Relaxed structures from a DFT study of these cases:
- an O vacancy with added F near the interface of amorphous Al2O3 on amorphous InGaZn4O7
- an O vacancy near the interface of amorphous Al2O3 on amorphous InGaZn4O7

They can include metastable forms and reference structures, such as a clean host or a free molecule. Learned potentials proposed many of the starting structures, and made any amorphous part.

A periodic cell (Al52FGa11In11O154Zn44, charge +1), relaxed in r2SCAN:
273
Lattice="11 0 0 0 11 0 0 0 25.5228" pbc="T T T"
Zn 3.546 4.381 0.074
Zn 0.538 1.318 0.158
O 5.514 3.898 0.175
O 8.539 7.715 0.164
Al 10.64 4.581 0.399
Zn 2.194 6.952 0.397
Zn 5.064 8.606 0.355
Ga 6.613 0.451 0.521
Zn 10.478 7.85 0.519
O 6.971 9.68 0.562
In 7.522 5.78 0.674
O 3.176 8.821 0.758
Zn 8.606 2.251 1.418
O 2.968 5.587 1.448
O 5.974 7.175 1.408
O 3.933 1.809 1.625
O 10.421 1.522 1.805
O 6.852 1.329 2.114
O 7.757 3.931 2.065
O 0.858 7.567 2.119
In 7.722 8.421 2.12
O 10.813 4.473 2.186
In 5.69 3.165 2.266
Zn 4.441 6.503 2.39
Zn 1.345 5.671 2.614
O 8.633 6.559 2.55
Zn 2.349 8.888 2.627
O 1.684 10.692 2.831
Zn 10.744 10.857 2.794
O 9.529 9.34 2.938
Ga 3.046 0.94 3.012
Zn 0.324 2.739 3.158
O 4.869 4.858 3.314
In 8.945 4.79 3.635
Zn 10.488 7.691 3.572
O 3.78 7.904 3.613
O 6.936 9.571 3.643
O 2.17 2.426 3.773
O 4.385 10.974 3.813
Zn 6.299 0.603 3.85
O 5.473 2.496 4.376
Zn 5.242 8.956 4.437
O 1.962 5.452 4.463
Ga 8.639 10.007 4.582
O 10.207 3.33 4.718
In 3.434 3.824 4.672
O 10.287 0.154 4.776
Zn 5.743 5.741 4.821
O 0.923 8.383 4.867
O 9.965 6.279 5.026
Zn 2.601 7.301 5.081
O 7.673 0.436 5.338
O 7.568 5.005 5.272
Zn 0.938 10.3 5.386
O 6.353 7.376 5.56
Zn 4.3 0.545 5.681
In 0.386 4.8 5.749
O 8.934 8.62 5.758
Zn 9.447 1.586 5.893
Ga 8.13 6.852 5.899
O 4.661 4.654 6.095
O 2.453 0.248 6.181
In 6.46 3.236 6.175
O 5.059 9.767 6.204
In 10.74 7.915 6.625
O 1.867 3.582 6.661
O 3.286 7.732 6.827
Zn 6.652 10.808 6.898
O 5.408 1.466 7.028
Zn 1.561 1.664 7.035
O 8.216 2.462 7.136
Zn 5.388 8.154 7.234
O 0.61 6.146 7.427
O 0.774 9.519 7.418
Zn 2.894 9.61 7.39
O 10.738 1.494 7.577
O 8.782 6.907 7.717
Zn 4.709 5.129 7.973
O 6.275 4.046 8.208
Zn 2.381 6.798 8.216
O 6.78 9.619 8.412
Zn 9.729 2.873 8.526
Ga 2.008 3.855 8.522
O 5.625 6.768 8.536
Zn 4.266 1.207 8.573
Zn 0.083 10.857 8.631
Zn 7.023 2.357 8.782
O 2.603 2.145 8.911
Zn 7.321 5.629 8.854
Zn 10.276 5.723 8.934
O 3.881 10.323 8.924
O 3.15 5.139 9.137
In 8.369 8.518 9.153
O 8.823 4.483 9.333
O 0.43 4.015 9.419
O 9.554 10.147 9.679
O 2.393 7.762 9.826
O 5.716 1.418 9.936
O 8.595 2.058 10.063
Zn 5.722 10.244 10.057
O 10.461 7.156 10.226
O 1.19 10.997 10.252
O 7.554 7.081 10.42
Zn 5.543 7.304 10.39
In 2.873 9.639 10.689
Ga 8.593 0.383 10.797
In 2.16 1.73 10.987
Ga 1.109 7.284 11.017
Ga 8.457 3.702 11.093
Zn 3.498 5.148 11.212
O 4.79 8.867 11.247
O 6.637 3.939 11.337
O 7.218 10.35 11.313
Ga 5.442 2.51 11.379
Zn 0.44 4.446 11.366
Zn 10.817 9.998 11.398
O 3.742 3.23 11.577
Zn 9.014 6.953 11.72
O 3.492 0.35 11.828
O 9.635 4.963 11.847
O 4.967 6.172 11.947
O 1.734 5.814 12.049
O 1.222 8.819 12.019
O 9.794 0.429 12.18
O 0.739 2.711 12.166
O 9.435 8.645 12.633
Zn 6.519 5.355 12.751
O 8.479 2.668 12.861
Zn 4.766 7.878 12.979
Zn 7.786 9.594 12.991
O 5.652 1.666 13.129
Ga 10.196 1.997 13.105
Al 4.129 0.586 13.427
O 8.043 6.264 13.627
Zn 0.05 8.555 13.66
Zn 9.703 5.306 13.806
O 3.063 7.574 13.913
Zn 4.305 3.332 13.968
Al 2.039 6.132 14.028
Ga 7.133 2.475 14.088
Zn 1.565 2.764 14.134
O 6.376 8.335 14.113
O 3.196 1.723 14.305
O 6.206 4.122 14.305
O 2.725 4.49 14.258
O 0.271 6.675 14.287
O 4.269 10.036 14.334
O 0.225 1.293 14.396
O 10.509 3.751 14.456
O 7.261 10.664 14.561
O 1.268 9.632 14.747
Al 7.627 7.35 14.985
Al 2.895 8.981 14.955
Al 5.843 9.786 15.22
Al 0.395 10.983 15.458
O 7.849 1.931 15.737
Al 8.182 0.22 15.921
O 9.107 7.84 15.869
O 9.75 10.444 15.917
Al 5.913 4.801 16.03
O 4.391 5.761 16.026
O 4.613 3.299 16.101
O 1.901 6.107 16.074
Al 0.234 6.773 16.127
Al 10.738 3.823 16.174
Al 3.02 4.485 16.152
O 1.491 3.346 16.285
O 6.917 6.378 16.271
O 5.431 0.191 16.518
O 3.207 8.577 16.634
O 10.118 5.469 16.658
O 6.461 8.928 16.676
O 1.012 0.471 16.946
Al 4.864 1.805 17.004
O 7.415 4.153 16.953
Al 9.78 9.016 16.971
O 0.396 8.301 17.093
Al 1.7 1.961 17.337
O 9.952 2.837 17.361
Al 3.438 6.579 17.378
Al 7.893 2.517 17.515
Al 8.454 5.479 17.494
O 7.808 0.084 17.687
O 3.366 1.476 17.796
Al 6.373 7.515 17.802
O 3.108 4.744 17.948
Al 1.978 8.901 17.911
Al 6.171 10.291 17.918
O 6.128 2.368 18.162
O 4.967 6.633 18.432
O 7.698 6.654 18.624
O 2.396 7.328 18.626
O 9.472 9.448 18.672
O 1.515 2.541 19.032
O 5.868 8.927 19.026
O 2.168 10.304 19.009
O 9.078 4.622 19.078
O 8.634 1.93 19.153
Al 9.968 3.102 19.163
Al 8.953 0.156 19.26
F 5.438 0.293 19.341
Al 2.733 1.127 19.439
Al 2.585 4.137 19.489
Al 5.739 3.034 19.73
O 6.393 4.658 20.035
O 1.146 5.206 19.976
Al 5.172 5.933 20.034
O 3.878 2.803 20.097
Al 10 8.515 20.065
Al 8.133 5.662 20.157
O 0.726 8.447 20.205
O 10.621 0.257 20.298
Al 1.952 6.979 20.295
O 9.36 6.983 20.454
Al 4.97 8.659 20.529
O 3.606 5.405 20.606
Al 1.173 10.177 20.55
O 7.806 10.757 20.578
O 10.584 3.015 20.853
Al 6.232 0.355 21.041
O 2.256 0.583 21.041
O 3.276 8.27 20.974
O 5.833 7.178 21.136
O 5.911 2.071 21.204
Al 0.599 4.358 21.404
O 5.212 10.03 21.591
Al 10.753 1.439 21.694
O 9.539 9.147 21.671
Al 4.239 2.554 21.923
O 2.188 3.714 22.043
O 8.359 5.538 22.012
O 1.801 6.547 22.086
Al 9.035 7.286 22.18
Al 8.474 10.462 22.242
O 9.222 1.142 22.524
Al 3.278 5.268 22.493
O 0.883 10.097 22.49
Al 2.972 7.997 22.736
Al 2.244 0.358 22.838
O 4.701 4.03 22.823
O 6.832 0.295 22.927
O 3.935 1.109 22.893
O 10.777 4.743 22.951
Al 5.969 7.189 23.045
O 7.626 7.923 22.982
O 0.945 1.687 23.053
O 4.208 6.758 23.113
Al 8.931 4.578 23.349
O 10.422 7.44 23.289
O 7.538 3.364 23.398
Al 5.002 10.487 23.376
Al 10.597 9.251 23.459
O 3.255 9.741 23.459
Al 7.88 1.646 23.551
Al 0.809 6.314 23.666
Al 1.583 3.306 23.813
O 8.954 9.928 23.921
Al 6.026 4.203 24.002
O 2.252 5.083 24.077
O 5.732 8.829 24.053
O 6.531 5.863 24.18
O 1.92 7.796 24.194
Al 7.683 8.846 24.55
O 2.998 2.763 24.756
Al 2.102 9.493 24.974
O 5.038 0.338 25.073
O 9.052 4.726 25.13
O 2.15 0.32 25.156
O 0.398 3.187 25.193
O 0.289 9.451 25.159
O 7.972 1.433 25.268
O 0.324 6.124 25.443
Al 3.616 1.33 25.467

A periodic cell (Al52FGa11In11O154Zn44, net moment 1 μB), relaxed in r2SCAN:
273
Lattice="11 0 0 0 11 0 0 0 25.5228" pbc="T T T"
Al 3.606 1.356 0.038
Zn 3.561 4.394 0.065
O 5.511 3.885 0.157
O 8.555 7.744 0.164
Zn 0.552 1.339 0.259
Al 10.659 4.572 0.371
Zn 2.202 6.983 0.426
Zn 5.075 8.611 0.381
Ga 6.616 0.478 0.534
Zn 10.492 7.873 0.522
O 6.983 9.707 0.566
In 7.537 5.785 0.681
O 3.196 8.848 0.79
O 2.981 5.596 1.442
O 5.986 7.186 1.409
Zn 8.605 2.265 1.469
O 3.946 1.852 1.692
O 10.41 1.531 1.849
O 6.851 1.344 2.126
O 7.742 3.947 2.063
O 0.878 7.582 2.097
In 7.736 8.427 2.131
O 10.839 4.459 2.153
In 5.683 3.183 2.295
Zn 4.455 6.503 2.401
O 8.642 6.551 2.521
Zn 1.354 5.662 2.614
Zn 2.372 8.893 2.667
Zn 10.737 10.867 2.823
O 9.547 9.327 2.958
O 1.683 10.677 2.983
Ga 3.051 0.946 3.065
Zn 0.326 2.756 3.191
O 4.865 4.865 3.337
In 8.936 4.799 3.639
Zn 10.521 7.686 3.569
O 3.803 7.901 3.629
O 6.961 9.575 3.656
O 2.161 2.427 3.805
O 4.413 10.965 3.81
Zn 6.324 0.608 3.864
O 5.472 2.49 4.406
O 1.95 5.461 4.469
Zn 5.258 8.97 4.452
Ga 8.659 10.005 4.614
O 10.187 3.343 4.718
In 3.42 3.834 4.711
O 10.296 0.148 4.798
Zn 5.743 5.763 4.837
O 0.958 8.387 4.852
O 9.954 6.316 5.015
Zn 2.623 7.282 5.096
O 7.567 5.018 5.277
Zn 1.019 10.327 5.296
O 7.684 0.437 5.353
O 6.371 7.4 5.563
Zn 4.343 0.587 5.676
In 0.368 4.814 5.77
O 8.938 8.65 5.835
Zn 9.453 1.596 5.891
Ga 8.146 6.863 5.909
O 4.672 4.674 6.11
O 2.492 0.279 6.164
In 6.473 3.257 6.182
O 5.058 9.783 6.219
In 10.784 7.96 6.613
O 1.887 3.592 6.66
O 3.304 7.73 6.839
Zn 6.665 10.808 6.914
Zn 1.555 1.673 7.004
O 5.442 1.474 7.057
O 8.225 2.473 7.14
Zn 5.393 8.154 7.235
O 0.611 6.182 7.439
O 0.829 9.543 7.417
Zn 2.924 9.63 7.36
O 10.745 1.5 7.581
O 8.75 6.865 7.734
Zn 4.708 5.127 7.987
O 6.272 4.041 8.229
Zn 2.384 6.811 8.229
O 6.785 9.62 8.429
Zn 9.728 2.887 8.512
Ga 2.009 3.853 8.519
O 5.621 6.768 8.54
Zn 4.261 1.202 8.564
Zn 0.083 10.857 8.617
Zn 7.016 2.333 8.766
Zn 7.327 5.631 8.833
O 2.611 2.149 8.925
Zn 10.273 5.729 8.925
O 3.889 10.319 8.928
In 8.385 8.504 9.122
O 3.148 5.135 9.153
O 8.822 4.482 9.338
O 0.432 4.018 9.419
O 9.553 10.144 9.688
O 5.709 1.402 9.936
O 2.396 7.74 9.863
O 8.593 2.05 10.059
Zn 5.726 10.239 10.059
O 10.454 7.157 10.238
O 1.19 10.984 10.247
O 7.55 7.097 10.424
Zn 5.549 7.304 10.387
In 2.87 9.63 10.674
Ga 8.59 0.38 10.803
In 2.161 1.717 10.978
Ga 1.095 7.277 11.04
Ga 8.451 3.692 11.077
Zn 3.487 5.131 11.193
O 6.632 3.913 11.347
O 4.787 8.863 11.252
O 7.195 10.389 11.348
Ga 5.446 2.482 11.378
Zn 0.433 4.417 11.36
Zn 10.818 10.001 11.383
O 3.755 3.217 11.624
Zn 9.005 6.957 11.709
O 3.475 0.331 11.837
O 9.629 4.95 11.828
O 4.954 6.152 11.935
O 1.205 8.82 12.041
O 1.718 5.793 12.054
O 9.794 0.421 12.189
O 0.748 2.683 12.172
Zn 6.495 5.326 12.739
O 9.408 8.635 12.664
O 8.465 2.648 12.87
Zn 4.732 7.847 12.955
Zn 7.767 9.589 12.992
O 5.651 1.624 13.126
Ga 10.194 1.993 13.113
Al 4.127 0.558 13.425
O 8.013 6.229 13.607
Zn 0.031 8.591 13.674
Zn 9.684 5.297 13.767
Zn 4.282 3.314 13.911
O 3.025 7.548 13.885
Al 2.006 6.097 13.993
Ga 7.109 2.453 14.082
Zn 1.579 2.703 14.135
O 6.341 8.301 14.098
O 2.717 4.462 14.233
O 0.232 6.678 14.24
O 3.214 1.689 14.325
O 6.17 4.09 14.307
O 4.238 10.002 14.339
O 0.204 1.27 14.422
O 10.515 3.739 14.379
O 7.223 10.621 14.601
O 1.25 9.632 14.83
Al 2.869 8.936 14.941
Al 7.592 7.308 14.953
Al 5.806 9.725 15.199
Al 0.387 0.007 15.537
O 7.775 1.904 15.747
O 9.042 7.841 15.843
Al 8.166 0.21 15.929
O 9.735 10.434 15.945
Al 5.878 4.76 16.027
O 4.366 5.729 16.008
O 1.846 6.051 16.015
O 4.582 3.273 16.133
Al 10.722 3.786 16.093
Al 2.977 4.455 16.119
Al 0.191 6.715 16.062
O 1.471 3.298 16.236
O 6.882 6.344 16.244
O 5.3 0.149 16.583
O 10.074 5.43 16.581
O 3.184 8.449 16.601
O 6.387 8.875 16.666
O 7.338 4.13 17.006
Al 9.734 8.98 16.959
O 0.919 0.535 17.052
Al 4.803 1.8 17.052
O 0.328 8.204 17.076
O 9.835 2.849 17.228
Al 3.471 6.521 17.378
Al 1.581 2.034 17.477
Al 7.933 2.519 17.524
Al 8.467 5.408 17.493
O 7.755 0.032 17.689
Al 6.396 7.452 17.77
Al 1.914 8.677 17.836
O 3.254 1.558 17.906
O 3.073 4.739 17.915
Al 6.15 10.225 17.863
O 6.112 2.267 18.218
O 4.987 6.625 18.435
O 7.738 6.629 18.59
O 2.4 7.214 18.629
O 9.458 9.433 18.665
O 1.075 2.939 18.902
O 2.171 10.053 18.875
O 8.763 1.907 19.097
Al 10.169 3.094 19.082
O 9.126 4.582 19.052
O 5.888 8.96 19.06
Al 8.945 0.149 19.249
Al 3.143 0.449 19.261
F 4.896 0.209 19.371
Al 2.483 4.192 19.452
Al 5.681 3.105 19.7
O 6.405 4.698 20.027
Al 9.985 8.471 20.04
O 3.877 3.076 20.076
O 1.124 5.287 20.065
Al 8.165 5.612 20.142
Al 5.169 5.965 20.065
O 0.709 8.398 20.164
O 10.641 0.25 20.28
Al 2.011 6.958 20.337
O 9.343 6.957 20.457
Al 1.135 10.122 20.478
O 3.558 5.582 20.629
Al 5.005 8.688 20.576
O 7.755 10.827 20.575
O 2.36 0.456 20.829
O 10.52 3.041 20.919
O 3.284 8.358 20.992
O 5.841 2.107 21.142
Al 6.241 0.435 21.202
O 5.841 7.205 21.162
Al 0.572 4.356 21.427
O 9.508 9.153 21.618
O 5.248 10.057 21.643
Al 10.74 1.455 21.666
Al 4.146 2.66 21.852
O 2.203 3.734 22.043
O 8.349 5.536 22.016
O 1.819 6.63 22.142
Al 9.02 7.287 22.181
Al 8.486 10.475 22.226
O 0.914 10.065 22.398
O 9.243 1.135 22.536
Al 3.279 5.337 22.515
Al 2.301 0.333 22.637
O 3.922 1.151 22.776
O 4.698 4.091 22.801
Al 2.951 8.055 22.763
O 1.033 1.639 22.943
O 6.847 0.358 22.962
O 10.781 4.791 22.963
O 7.624 7.936 23.001
O 4.204 6.827 23.146
Al 5.967 7.214 23.075
Al 8.939 4.585 23.347
O 10.425 7.471 23.271
O 7.547 3.366 23.397
Al 10.625 9.269 23.44
Al 4.984 10.523 23.423
O 3.226 9.83 23.49
Al 7.934 1.666 23.596
Al 0.812 6.343 23.681
Al 1.622 3.276 23.8
O 8.967 9.938 23.891
Al 6.023 4.21 23.993
O 2.26 5.086 24.081
O 5.727 8.874 24.069
O 6.528 5.872 24.184
O 1.925 7.851 24.239
Al 7.7 8.871 24.562
O 3.02 2.75 24.753
Al 2.1 9.556 25.041
O 5.034 0.408 25.07
O 0.386 3.159 25.131
O 9.06 4.728 25.122
O 0.283 9.501 25.135
O 8.009 1.436 25.301
O 2.156 0.332 25.424
O 0.324 6.134 25.438

A periodic cell (Al52FGa11In11O154Zn44, charge +1), relaxed in r2SCAN:
273
Lattice="11 0 0 0 11 0 0 0 25.5228" pbc="T T T"
O 2.094 0.36 0.05
Al 3.54 1.388 0.09
Zn 3.509 4.428 0.068
Zn 0.473 1.372 0.229
O 5.486 4.006 0.214
O 8.475 7.777 0.175
Al 10.593 4.602 0.388
Zn 2.15 6.978 0.419
Zn 5.008 8.662 0.43
Ga 6.575 0.523 0.531
Zn 10.421 7.919 0.525
O 6.922 9.752 0.603
In 7.465 5.835 0.69
O 3.123 8.855 0.816
Zn 8.561 2.314 1.44
O 2.93 5.617 1.471
O 5.942 7.225 1.453
O 3.905 1.917 1.731
O 10.361 1.573 1.863
O 6.821 1.388 2.131
O 7.717 3.987 2.095
O 0.824 7.605 2.12
In 7.696 8.466 2.134
O 10.791 4.481 2.176
In 5.658 3.218 2.299
Zn 4.405 6.521 2.404
Zn 1.303 5.698 2.618
O 8.635 6.612 2.567
Zn 2.314 8.897 2.676
Zn 10.697 10.899 2.799
O 9.511 9.369 2.951
Ga 3.017 0.964 3.073
O 1.643 10.69 3.059
Zn 0.305 2.775 3.188
O 4.844 4.894 3.35
In 8.931 4.828 3.639
Zn 10.453 7.7 3.564
O 3.766 7.918 3.638
O 6.927 9.592 3.675
Zn 6.302 0.612 3.84
O 2.129 2.439 3.835
O 4.389 10.978 3.791
O 5.427 2.506 4.409
Zn 5.221 8.98 4.44
O 1.935 5.46 4.464
Ga 8.641 10.025 4.607
O 10.192 3.369 4.736
In 3.416 3.847 4.696
O 10.283 0.163 4.798
Zn 5.731 5.781 4.843
O 0.928 8.377 4.85
O 9.949 6.306 5.038
Zn 2.598 7.283 5.094
Zn 1.03 10.327 5.223
O 7.662 0.457 5.338
O 7.556 5.025 5.275
O 6.372 7.407 5.571
Zn 4.336 0.605 5.652
In 0.373 4.823 5.766
O 8.94 8.652 5.8
Zn 9.454 1.593 5.883
Ga 8.145 6.871 5.906
O 2.486 0.275 6.137
O 4.66 4.675 6.106
In 6.468 3.26 6.164
O 5.019 9.784 6.208
In 10.771 7.964 6.616
O 1.875 3.586 6.654
O 3.315 7.699 6.827
Zn 6.643 10.806 6.882
O 5.439 1.478 7.03
Zn 1.549 1.665 6.961
O 8.244 2.494 7.104
Zn 5.4 8.162 7.234
Zn 2.942 9.614 7.311
O 0.623 6.176 7.421
O 0.861 9.508 7.422
O 10.762 1.481 7.577
O 8.793 6.896 7.721
Zn 4.742 5.142 7.973
O 6.301 4.041 8.207
Zn 2.39 6.796 8.219
O 6.777 9.612 8.386
Zn 4.277 1.165 8.542
Zn 9.767 2.873 8.492
Ga 2.05 3.818 8.51
O 5.665 6.768 8.53
Zn 0.14 10.838 8.609
Zn 7.057 2.333 8.73
Zn 7.368 5.615 8.821
O 2.634 2.114 8.92
Zn 10.329 5.723 8.942
O 3.901 10.285 8.891
O 3.183 5.108 9.13
In 8.359 8.51 9.119
O 8.876 4.47 9.3
O 0.481 4.012 9.406
O 9.6 10.099 9.632
O 5.761 1.371 9.874
O 2.473 7.662 9.881
O 8.638 2.022 10.009
Zn 5.739 10.228 10.049
O 10.546 7.135 10.247
O 1.207 10.937 10.262
O 7.604 7.053 10.398
Zn 5.6 7.282 10.382
In 2.898 9.586 10.635
Ga 8.634 0.342 10.72
In 2.209 1.666 10.977
Ga 8.536 3.675 11.044
Zn 3.55 5.139 11.146
Ga 1.174 7.227 11.072
O 4.823 8.836 11.225
Ga 5.508 2.462 11.307
O 6.701 3.888 11.281
O 7.281 10.285 11.262
Zn 0.549 4.386 11.353
Zn 10.839 9.908 11.383
O 3.827 3.219 11.597
O 3.58 0.295 11.733
Zn 9.078 6.905 11.675
O 9.751 4.914 11.786
O 5.002 6.14 11.939
O 0.794 2.639 12.138
O 1.818 5.763 12.105
O 1.288 8.776 12.055
O 9.787 0.347 12.153
O 9.499 8.584 12.644
Zn 6.535 5.264 12.699
O 8.572 2.683 12.785
Zn 4.795 7.856 12.941
O 5.757 1.53 12.99
Ga 10.247 1.918 13.032
Zn 7.896 9.617 12.965
Al 4.228 0.534 13.328
O 8.132 6.139 13.458
Zn 9.794 5.19 13.739
Zn 0.089 8.521 13.694
Zn 4.254 3.307 13.76
Ga 7.161 2.408 13.947
O 3.151 7.531 14.01
O 6.466 8.298 14
O 3.242 1.675 14.137
Al 2.123 6.08 14.06
Zn 1.587 2.667 14.197
O 6.118 3.982 14.21
O 4.352 9.975 14.243
O 0.358 6.631 14.332
O 0.222 1.227 14.366
O 10.676 3.716 14.443
O 2.771 4.442 14.35
O 7.329 10.595 14.61
Al 7.661 7.203 14.775
O 1.295 9.634 14.753
Al 2.919 9.035 14.878
Al 5.946 9.683 15.13
O 7.919 1.983 15.534
Al 0.41 10.973 15.493
Al 8.324 0.316 15.847
O 9.787 10.335 15.804
O 6.805 6.156 15.868
O 8.851 7.853 15.868
Al 5.933 4.531 15.975
Al 0.339 6.634 16.146
O 4.607 3.098 16.167
Al 10.812 3.682 16.172
Al 3.091 4.268 16.222
O 4.451 5.557 16.233
O 2.021 6.098 16.174
O 1.563 3.194 16.351
O 5.218 0.038 16.523
O 10.209 5.371 16.623
O 5.958 8.635 16.657
O 3.157 8.952 16.659
Al 9.659 8.964 16.921
O 0.9 0.552 16.986
O 7.41 4.038 17.009
O 0.277 8.185 17.03
Al 4.852 1.67 17.182
O 9.839 2.879 17.344
Al 6.364 7.025 17.35
Al 4.676 9.592 17.387
O 8.077 0.481 17.56
Al 1.658 1.909 17.644
Al 7.95 2.349 17.594
Al 8.659 5.179 17.561
Al 3.413 6.284 17.556
Al 1.776 8.729 17.875
O 3.313 1.32 18.04
O 3.08 4.601 18.062
O 6.116 2.29 18.29
O 7.708 6.479 18.332
O 4.974 6.79 18.45
O 2.375 7.269 18.623
O 9.349 9.498 18.604
O 1.846 10.104 18.899
O 1.099 2.874 19.018
O 4.422 9.611 19.079
Al 8.851 0.257 19.234
Al 10.176 3.093 19.206
O 9.221 4.649 19.185
O 8.713 2.045 19.311
Al 3.264 0.103 19.383
Al 2.458 4.128 19.633
Al 5.723 3.142 19.788
F 4.877 0.748 19.899
O 6.362 4.822 20.042
Al 9.808 8.581 20.025
O 1.058 5.31 20.067
Al 8.081 5.644 20.118
Al 5.105 6.078 20.083
O 3.94 3.176 20.225
O 0.523 8.351 20.169
O 10.559 0.282 20.331
Al 1.864 6.99 20.359
O 8.947 7.168 20.395
Al 1.011 10.11 20.534
Al 4.637 8.816 20.648
O 7.648 10.848 20.567
O 3.491 5.686 20.655
O 2.359 0.312 20.882
O 10.512 3.086 21.023
O 5.665 7.419 21.096
O 2.978 8.436 21.088
Al 6.12 0.512 21.177
O 6.003 2.29 21.334
Al 0.489 4.459 21.486
Al 10.673 1.478 21.72
O 9.438 9.223 21.656
O 5.168 10.072 21.716
Al 4.284 2.694 21.933
O 8.341 5.59 22.009
O 2.101 3.84 22.064
O 1.683 6.62 22.185
Al 8.894 7.368 22.171
Al 8.372 10.53 22.232
Al 3.184 5.392 22.544
O 0.827 10.073 22.454
Al 2.269 0.344 22.643
O 9.157 1.183 22.564
O 3.91 1.189 22.799
Al 2.777 8.105 22.83
O 4.619 4.176 22.888
O 6.757 0.39 22.988
O 1.011 1.65 22.978
O 10.699 4.853 23.032
O 7.505 8.02 22.987
O 4.091 6.92 23.144
Al 5.844 7.342 23.079
O 10.3 7.512 23.291
Al 8.875 4.654 23.375
O 7.479 3.463 23.456
Al 10.512 9.319 23.459
Al 4.931 10.583 23.459
Al 7.822 1.741 23.57
O 3.138 9.887 23.567
Al 0.684 6.378 23.716
Al 1.581 3.306 23.807
O 8.866 9.986 23.917
Al 5.972 4.318 24.032
O 2.201 5.131 24.142
O 5.646 8.929 24.132
O 6.44 5.988 24.187
O 1.788 7.895 24.29
Al 7.61 8.916 24.574
O 2.967 2.772 24.782
O 4.968 0.451 25.122
O 0.325 3.196 25.139
Al 2.008 9.607 25.095
O 8.986 4.777 25.165
O 0.184 9.569 25.176
O 7.934 1.505 25.288
O 0.24 6.173 25.481
